Relaxed crystal structures

Rb3Cr4F12 (R-3), relaxed in r2SCAN+U:
{"group": "R-3", "cell": {"a": 11.668, "c": 7.199}, "sites": [["Cr", "3a", 0, 0, 0], ["Cr", "9e", 0.5, 0, 0], ["Rb", "9d", 0.5, 0, 0.5], ["F", "18f", -0.1598, -0.0792, 0.1517], ["F", "18f", -0.2523, -0.2587, 0.5076]]}

Li3Cr4F12 (R-3), relaxed in r2SCAN+U:
{"group": "R-3", "cell": {"a": 10.703, "c": 6.762}, "sites": [["Li", "9e", 0.5, 0, 0], ["Cr", "3b", 0, 0, 0.5], ["Cr", "9d", 0.5, 0, 0.5], ["F", "18f", 0.236, 0.2827, 0.0774], ["F", "18f", 0.3284, 0.5168, 0.3278]]}
